Relaxed structures: Pm-3m CoGa(111) on P63/mmc Zn(0001)

3 cells of CoGa(111) on 7 of Zn(0001), with [1-21] along [5-4-10]; the film is strained by +0.1% and +0.1% in the plane and +0.2% along its normal. The learned potential PET-MAD placed the film on the substrate, for up to three pairs of terminations. DFT then relaxed up to 6 Å on each side of the interface, with the rest of the substrate held and the rest of the film rigid, and the same atoms of each slab alone.

The interface (24 Co, 24 Ga and 35 Zn atoms), relaxed in r2SCAN+rVV10:
83
Lattice="-1.3139 6.8271 0 -5.2555 -4.5514 0 0 0 38.4" pbc="T T F"
Zn -5.263 -1.517 7.478
Zn -2.636 -1.517 7.478
Zn -3.95 0.759 7.478
Zn -1.322 0.759 7.478
Zn -5.263 3.034 7.478
Zn -2.636 3.034 7.478
Zn -1.322 5.31 7.478
Zn -5.261 -3.035 9.856
Zn -3.947 -0.759 9.856
Zn -1.319 -0.759 9.856
Zn -5.261 1.516 9.856
Zn -2.633 1.516 9.856
Zn -3.947 3.792 9.856
Zn -1.319 3.792 9.856
Zn -5.255 -1.517 12.152
Zn -2.628 -1.517 12.152
Zn -3.942 0.759 12.152
Zn -1.314 0.759 12.152
Zn -5.255 3.034 12.152
Zn -2.628 3.034 12.152
Zn -1.314 5.31 12.152
Zn -5.3 -3.026 14.363
Zn -3.928 -0.808 14.368
Zn -1.277 3.827 14.365
Zn -5.265 1.485 14.481
Zn -2.592 1.524 14.463
Zn -3.959 3.814 14.478
Zn -1.312 -0.758 14.745
Zn -3.604 0.477 16.5
Zn -5.632 2.918 16.503
Zn -2.534 3.449 16.503
Zn -5.249 -1.506 17
Zn -2.935 -2.208 17.907
Zn -5.772 0.841 17.908
Zn -1.743 1.403 17.907
Co -4.792 -3.706 18.828
Co -3.554 -0.018 18.828
Co -2.109 3.76 18.828
Ga -1.294 -0.747 19.393
Ga -3.923 2.289 19.42
Ga -5.235 -1.505 19.624
Co -3.019 -2.273 20.424
Co -5.678 0.798 20.424
Co -1.752 1.511 20.425
Ga -4.798 -3.779 21.205
Ga -3.485 0.01 21.205
Ga -2.166 3.804 21.204
Co -1.293 -0.747 22.02
Co -3.92 2.288 22.032
Co -5.234 -1.506 22.071
Ga -3.037 -2.265 22.839
Ga -5.675 0.777 22.839
Ga -1.735 1.523 22.84
Co -4.795 -3.78 23.663
Co -3.483 0.011 23.663
Co -2.167 3.803 23.662
Ga -5.233 -1.506 24.479
Ga -1.291 -0.747 24.479
Ga -3.919 2.287 24.479
Co -3.043 -2.264 25.299
Co -5.671 0.77 25.299
Co -1.729 1.529 25.299
Ga -4.795 -3.781 26.101
Ga -3.481 0.011 26.101
Ga -2.167 3.804 26.101
Co -5.232 -1.505 26.914
Co -1.29 -0.747 26.914
Co -3.918 2.288 26.914
Ga -3.042 -2.264 27.745
Ga -5.67 0.77 27.745
Ga -1.729 1.529 27.745
Co -4.793 -3.78 28.503
Co -3.48 0.012 28.503
Co -2.166 3.805 28.503
Ga -5.232 -1.505 29.469
Ga -1.29 -0.747 29.469
Ga -3.918 2.288 29.469
Co -3.041 -2.265 30.121
Co -5.669 0.769 30.121
Co -1.727 1.528 30.121
Ga -4.794 -3.783 30.985
Ga -3.48 0.01 30.985
Ga -2.167 3.803 30.985

The strained slab of Pm-3m CoGa(111) alone (24 Co and 24 Ga atoms), relaxed in r2SCAN+rVV10:
48
Lattice="-1.3139 6.8271 0 -5.2555 -4.5514 0 0 0 25.6" pbc="T T F"
Co -4.8 -3.781 6.776
Co -3.485 0.013 6.775
Co -2.171 3.804 6.774
Ga -5.236 -1.505 7.242
Ga -1.295 -0.747 7.242
Ga -3.923 2.288 7.242
Co -3.047 -2.264 8.187
Co -5.674 0.771 8.186
Co -1.732 1.528 8.187
Ga -4.798 -3.781 9.046
Ga -3.484 0.012 9.046
Ga -2.17 3.804 9.045
Co -5.236 -1.505 9.857
Co -1.294 -0.747 9.857
Co -3.922 2.288 9.857
Ga -3.045 -2.264 10.624
Ga -5.673 0.77 10.624
Ga -1.731 1.529 10.624
Co -4.796 -3.781 11.489
Co -3.482 0.012 11.489
Co -2.169 3.805 11.489
Ga -5.233 -1.506 12.288
Ga -1.291 -0.747 12.288
Ga -3.919 2.287 12.288
Co -3.043 -2.264 13.108
Co -5.671 0.77 13.108
Co -1.729 1.529 13.108
Ga -4.795 -3.781 13.909
Ga -3.481 0.012 13.909
Ga -2.167 3.804 13.909
Co -5.232 -1.505 14.722
Co -1.29 -0.747 14.722
Co -3.918 2.288 14.722
Ga -3.042 -2.264 15.553
Ga -5.67 0.771 15.553
Ga -1.728 1.529 15.553
Co -4.793 -3.78 16.311
Co -3.479 0.012 16.311
Co -2.166 3.805 16.311
Ga -5.232 -1.505 17.277
Ga -1.29 -0.747 17.277
Ga -3.918 2.288 17.277
Co -3.041 -2.265 17.93
Co -5.669 0.769 17.93
Co -1.727 1.528 17.93
Ga -4.794 -3.783 18.794
Ga -3.48 0.01 18.794
Ga -2.166 3.803 18.794

The interface (24 Co, 24 Ga and 35 Zn atoms), relaxed in r2SCAN+rVV10:
83
Lattice="-1.3139 6.8271 0 -5.2555 -4.5514 0 0 0 38.4" pbc="T T F"
Zn -5.263 -1.517 7.41
Zn -2.636 -1.517 7.41
Zn -3.95 0.759 7.41
Zn -1.322 0.759 7.41
Zn -5.263 3.034 7.41
Zn -2.636 3.034 7.41
Zn -1.322 5.31 7.41
Zn -5.261 -3.035 9.788
Zn -3.947 -0.759 9.788
Zn -1.319 -0.759 9.788
Zn -5.261 1.516 9.788
Zn -2.633 1.516 9.788
Zn -3.947 3.792 9.788
Zn -1.319 3.792 9.788
Zn -5.255 -1.517 12.084
Zn -2.628 -1.517 12.084
Zn -3.942 0.759 12.084
Zn -1.314 0.759 12.084
Zn -5.255 3.034 12.084
Zn -2.628 3.034 12.084
Zn -1.314 5.31 12.084
Zn -5.309 -2.983 14.308
Zn -5.287 1.446 14.283
Zn -3.886 3.799 14.286
Zn -4.014 -0.806 14.377
Zn -1.256 -0.809 14.388
Zn -2.644 1.596 14.415
Zn -1.313 3.774 15.518
Zn -5.255 2.999 16.419
Zn -2.478 -1.654 16.494
Zn -4.165 0.627 16.508
Zn -1.308 0.902 16.502
Zn -4.817 -1.581 17.585
Zn -2.878 2.58 17.583
Zn -1.566 5.655 17.588
Ga -4.813 0.7 19.092
Ga -0.917 1.407 19.088
Ga -3.572 4.511 19.083
Co -4.41 -1.595 20.027
Co -3.099 2.204 20.024
Co -1.782 5.996 20.026
Ga -2.659 -0.074 20.633
Ga -5.287 2.959 20.627
Ga -1.346 3.719 20.635
Co -4.841 0.681 21.576
Co -0.915 1.436 21.575
Co -3.539 4.483 21.575
Ga -4.417 -1.596 22.385
Ga -3.1 2.203 22.384
Ga -1.782 5.99 22.384
Co -2.663 -0.077 23.194
Co -5.29 2.957 23.19
Co -1.349 3.716 23.195
Ga -4.851 0.682 23.999
Ga -0.91 1.439 23.998
Ga -3.539 4.475 23.998
Co -4.415 -1.594 24.829
Co -3.101 2.199 24.829
Co -1.787 5.991 24.829
Ga -2.663 -0.077 25.649
Ga -5.29 2.957 25.649
Ga -1.349 3.716 25.649
Co -4.853 0.681 26.437
Co -0.911 1.439 26.437
Co -3.539 4.473 26.437
Ga -4.415 -1.595 27.294
Ga -3.101 2.198 27.294
Ga -1.788 5.991 27.294
Co -2.664 -0.079 28.061
Co -5.292 2.956 28.061
Co -1.35 3.714 28.061
Ga -4.854 0.68 28.865
Ga -0.912 1.438 28.865
Ga -3.54 4.473 28.865
Co -4.417 -1.596 29.719
Co -3.103 2.197 29.719
Co -1.789 5.99 29.719
Ga -2.665 -0.078 30.667
Ga -5.292 2.956 30.667
Ga -1.351 3.715 30.667
Co -4.856 0.68 31.125
Co -0.914 1.439 31.125
Co -3.542 4.473 31.125

The strained slab of Pm-3m CoGa(111) alone (24 Co and 24 Ga atoms), relaxed in r2SCAN+rVV10:
48
Lattice="-1.3139 6.8271 0 -5.2555 -4.5514 0 0 0 25.6" pbc="T T F"
Ga -4.877 0.659 6.748
Ga -0.936 1.418 6.748
Ga -3.563 4.452 6.748
Co -4.439 -1.617 7.68
Co -3.125 2.176 7.68
Co -1.811 5.969 7.68
Ga -2.689 -0.099 8.256
Ga -5.317 2.935 8.256
Ga -1.375 3.694 8.256
Co -4.877 0.659 9.272
Co -0.935 1.417 9.272
Co -3.563 4.452 9.272
Ga -4.441 -1.616 10.036
Ga -3.127 2.177 10.036
Ga -1.814 5.97 10.036
Co -2.69 -0.099 10.87
Co -5.318 2.936 10.87
Co -1.376 3.694 10.871
Ga -4.881 0.66 11.671
Ga -0.94 1.419 11.671
Ga -3.567 4.453 11.671
Co -4.445 -1.615 12.498
Co -3.131 2.178 12.498
Co -1.817 5.971 12.498
Ga -2.693 -0.098 13.318
Ga -5.321 2.936 13.318
Ga -1.379 3.695 13.318
Co -4.883 0.66 14.106
Co -0.942 1.419 14.106
Co -3.569 4.453 14.106
Ga -4.446 -1.616 14.963
Ga -3.132 2.177 14.963
Ga -1.818 5.97 14.963
Co -2.694 -0.099 15.73
Co -5.322 2.935 15.73
Co -1.38 3.694 15.73
Ga -4.884 0.659 16.535
Ga -0.943 1.418 16.535
Ga -3.57 4.452 16.535
Co -4.447 -1.617 17.388
Co -3.133 2.176 17.388
Co -1.819 5.969 17.388
Ga -2.695 -0.099 18.336
Ga -5.323 2.936 18.336
Ga -1.381 3.694 18.336
Co -4.886 0.66 18.794
Co -0.944 1.418 18.794
Co -3.572 4.452 18.794
